Relaxed structures from a DFT study of these cases:
- an O vacancy with added NH near the interface of amorphous SiO2 on amorphous InGaZnO4 (model 2)
- an O vacancy near the interface of amorphous SiO2 on amorphous InGaZnO4 (model 2)

They can include metastable forms and reference structures, such as a clean host or a free molecule. Learned potentials proposed many of the starting structures, and made any amorphous part.

A periodic cell (Ga20HIn20NO149Si35Zn20, charge +1, net moment 1 μB), relaxed in HSE06:
246
Lattice="11 0 0 0 11 0 0 0 26.7144" pbc="T T T"
In 8.322 5.703 0.039
O 6.914 1.418 0.149
In 10.971 9.053 0.086
Zn 8.976 1.157 0.215
O 3.503 9.093 0.165
O 7.201 3.911 0.539
Zn 10.672 3.523 0.627
O 6.707 6.884 0.74
Zn 5.811 0.098 0.896
O 6.772 9.449 0.908
O 9.713 10.569 1.022
Zn 2.657 7.597 1.237
Ga 2.499 10.56 1.156
O 9.76 7.866 1.35
Zn 2.315 2.59 1.723
O 3.96 6.289 1.727
O 4.188 0.074 1.822
O 9.472 2.401 1.776
O 1.43 9.204 1.848
O 0.951 4.075 2.045
O 9.038 5.339 2.065
In 8.47 9.23 2.241
O 1.601 0.894 2.267
Zn 10.709 6.543 2.326
Zn 10.519 0.764 2.452
In 7.877 3.455 2.589
In 5.735 6.664 2.592
O 1.483 6.85 2.948
O 3.465 3.359 3.004
In 2.838 5.289 3.202
O 6.578 2.044 3.388
O 7.467 7.655 3.456
Ga 4.517 10.289 3.478
O 6.755 5.087 3.648
O 8.866 10.804 3.569
Ga 1.607 8.594 3.661
In 0.064 3.602 3.836
Ga 8.5 6.002 3.81
O 3.501 8.792 3.768
O 6.311 10.172 3.763
Zn 4.777 2.426 4.012
Ga 7.303 0.648 4.348
O 10.986 1.619 4.3
Zn 1.851 0.864 4.352
O 9.147 4.073 4.401
O 4.44 6.275 4.428
O 10.07 6.726 4.424
O 3.882 0.639 4.573
O 0.875 10.009 4.649
O 1.52 4.67 5.08
Zn 6.926 8.688 5.125
Zn 10.028 10.907 5.161
Ga 5.737 5.16 5.327
Ga 3.718 7.731 5.465
O 8.602 1.399 5.604
O 4.575 3.659 5.61
O 1.786 7.793 5.563
O 5.071 9.011 5.985
Ga 2.759 3.655 6.115
In 0.247 6.354 6.122
O 6.649 6.743 6.126
O 8.387 9.598 6.111
O 6.342 0.957 6.212
O 2.232 1.876 6.172
In 9.052 3.347 6.43
O 7.057 4.244 6.405
In 4.415 0.006 6.516
Ga 1.104 9.494 6.497
O 10.964 10.988 6.927
O 3.969 6.702 7.035
O 9.549 5.363 7.11
Zn 6.183 2.724 7.275
Ga 7.738 5.829 7.322
O 2.716 9.913 7.255
Zn 7.909 0.373 7.379
Ga 0.851 1.52 7.39
O 10.851 3.053 7.447
Zn 5.568 7.733 7.514
O 10.886 8.338 7.465
Ga 9.071 8.834 7.617
O 2.817 4.132 7.876
O 8.076 2.264 8.102
O 1.071 6.102 8.179
Ga 2.97 5.971 8.363
O 8.189 7.414 8.358
O 4.471 0.627 8.526
Zn 0.043 4.514 8.731
O 8.383 10.11 8.812
Zn 3.344 2.533 8.857
O 1.674 1.466 9.038
O 5.42 3.071 9
O 5.429 8.773 9.045
O 7.19 5.254 9.051
Ga 0.663 7.816 9.243
In 3.548 9.715 9.163
O 2.574 7.752 9.543
Ga 8.623 2.68 9.81
O 4.178 5.768 9.798
Ga 8.705 6.17 9.819
Ga 5.661 4.659 9.915
O 9.985 1.494 10.144
O 9.483 4.374 10.146
O 0.492 9.566 10.057
Zn 9.816 10.556 10.086
O 10.31 7.07 10.218
In 6.997 8.925 10.348
In 5.289 1.358 10.404
Ga 0.716 1.977 10.501
O 3.701 2.644 10.827
O 1.049 3.803 10.812
O 3.48 10.585 11.028
O 7.364 2.133 11.08
Ga 3.705 7.076 11.135
O 7.875 7.107 11.187
O 6.079 10.643 11.285
O 8.69 9.712 11.545
Ga 2.743 3.909 11.656
O 5.938 4.742 11.735
In 1.572 10.108 11.74
O 5.317 7.874 11.849
Zn 10.58 4.648 11.931
O 0.935 1.104 12.085
O 3.01 5.673 12.232
In 9.651 7.93 12.256
O 2.725 8.265 12.27
In 7.587 0.376 12.467
Zn 6.941 3.38 12.658
In 4.386 9.647 12.735
O 10.798 6.304 12.809
In 6.692 6.401 12.783
Zn 1.472 7.055 13.185
O 0.317 9.047 13.285
O 2.595 3.421 13.42
O 6.188 1.836 13.478
O 8.094 4.704 13.541
O 10.351 3.436 13.605
O 8.173 7.549 13.836
O 2.438 10.486 13.776
O 8.958 0.657 13.859
In 0.973 2.092 13.886
O 5.613 10.479 14.14
In 3.463 5.069 14.273
O 5.277 6.214 14.397
Si 1.139 9.848 14.47
Si 9.185 4.061 14.582
Si 5.62 0.983 14.745
O 0.165 0.057 14.977
O 2.189 6.508 15.072
O 4.169 1.522 15.224
Si 9.526 10.94 15.152
O 8.326 2.985 15.436
Si 8.182 8.068 15.369
O 9.014 9.436 15.352
O 4.043 8.232 15.606
O 1.667 2.451 15.721
O 9.869 4.98 15.747
Si 5.309 7.227 15.699
O 1.453 8.913 15.736
O 6.612 8.136 15.79
O 6.606 1.12 16.032
Si 2.539 7.772 16.047
Si 3.185 2.397 16.14
O 3.896 3.971 16.148
O 9.185 0.739 16.501
Si 7.991 1.819 16.496
O 8.845 7.172 16.515
O 5.103 6.209 16.938
Si 9.421 5.787 17.083
Si 4.671 4.733 17.419
O 2.564 7.529 17.624
O 3.198 1.937 17.672
O 5.945 3.891 17.841
O 8.288 5.009 17.933
O 7.961 2.378 18.006
O 10.6 6.134 18.131
O 0.793 0.77 18.413
Si 7.413 3.795 18.524
O 3.659 4.827 18.642
Si 2.06 1.751 18.798
Si 2.589 7.912 19.195
O 9.945 9.745 19.205
O 1.445 3.165 19.273
O 2.978 9.447 19.477
Si 10.878 0.042 19.552
Si 10.88 6.514 19.69
O 1.16 7.484 19.776
O 2.933 1.058 19.975
O 3.688 7.048 19.984
O 7.353 3.829 20.131
Si 3.817 5.456 20.134
O 9.908 1.116 20.305
O 9.704 7.4 20.372
O 0.142 5.119 20.489
H 6.929 8.422 20.524
Si 9.283 8.965 20.52
Si 2.56 10.598 20.547
Si 1.29 3.983 20.659
O 5.28 5.255 20.708
O 0.963 10.54 20.66
N 7.632 9.043 20.891
O 2.675 4.754 21.02
Si 6.494 4.444 21.362
Si 9.383 0.585 21.752
O 1.03 2.874 21.804
O 9.758 9.964 21.77
O 7.772 0.571 21.924
O 3.187 10.457 21.999
O 7.356 5.484 22.214
Si 7.243 10.039 22.236
O 5.845 3.279 22.267
O 5.649 9.911 22.388
O 10.069 1.493 22.895
Si 4.381 10.634 23.046
Si 0.465 2.262 23.176
O 4.808 1.146 23.384
O 9.599 4.994 23.407
O 8.807 7.407 23.383
Si 8.244 5.888 23.499
Si 5.266 2.661 23.618
O 7.859 9.757 23.728
O 1.373 1.231 24.06
O 3.923 3.405 24.198
O 0.433 3.475 24.23
O 0.914 6.006 24.31
Si 8.861 8.671 24.39
O 3.881 9.957 24.415
Si 10.75 4.893 24.503
O 6.414 2.82 24.763
O 3.169 7.393 24.82
O 7.502 5.629 24.881
O 10.293 9.169 24.875
Si 2.026 6.402 25.41
Si 3.97 8.687 25.393
O 5.544 8.312 25.478
Si 1.176 1.309 25.676
Si 3.435 3.56 25.725
O 8.143 8.169 25.792
O 2.747 5.002 25.938
O 10.188 4.91 26.048
O 10.751 1.851 26.211
O 2.337 2.417 26.28
O 1.506 10.87 26.328
Si 6.316 2.881 26.378
Si 6.723 8.225 26.541
O 1.282 7.171 26.621
O 4.72 3.183 26.682
